Relaxed crystal structures

Pb3TiO5 (P4/nmm), relaxed in r2SCAN+rVV10:
{"group": "P4/nmm", "origin": 2, "cell": {"a": 3.884, "c": 19.648}, "sites": [["O", "2a", 0.75, 0.25, 0], ["Pb", "2c", 0.25, 0.25, 0.0626], ["Pb", "2c", 0.25, 0.25, 0.7577], ["O", "2c", 0.25, 0.25, 0.238], ["O", "4f", 0.75, 0.25, 0.3339], ["Ti", "2c", 0.25, 0.25, 0.3326], ["Pb", "2c", 0.25, 0.25, 0.5627], ["O", "2c", 0.25, 0.25, 0.4401]]}

BaCaPb (Pnma), relaxed in r2SCAN+rVV10:
{"group": "Pnma", "cell": {"a": 8.894, "b": 5.329, "c": 9.669}, "sites": [["Ba", "4c", 0.02, 0.25, 0.1822], ["Ca", "4c", 0.1448, 0.25, 0.5731], ["Pb", "4c", 0.2757, 0.25, 0.8932]]}

Pb3(BO3)2 (C2/m), relaxed in r2SCAN+rVV10:
{"group": "C2/m", "cell": {"a": 6.275, "b": 5.405, "c": 9.612, "beta": 93.6}, "sites": [["Pb", "2a", 0, 0, 0], ["Pb", "4i", 0.2275, 0, 0.3556], ["B", "4i", 0.3186, 0, 0.7701], ["O", "4i", 0.413, 0, 0.6433], ["O", "8j", 0.2391, 0.2795, 0.1709]]}

Pb3SnTe4 (Pm-3m), relaxed in r2SCAN+rVV10:
{"group": "Pm-3m", "cell": {"a": 6.454}, "sites": [["Sn", "1a", 0, 0, 0], ["Pb", "3c", 0, 0.5, 0.5], ["Te", "1b", 0.5, 0.5, 0.5], ["Te", "3d", 0.5, 0, 0]]}
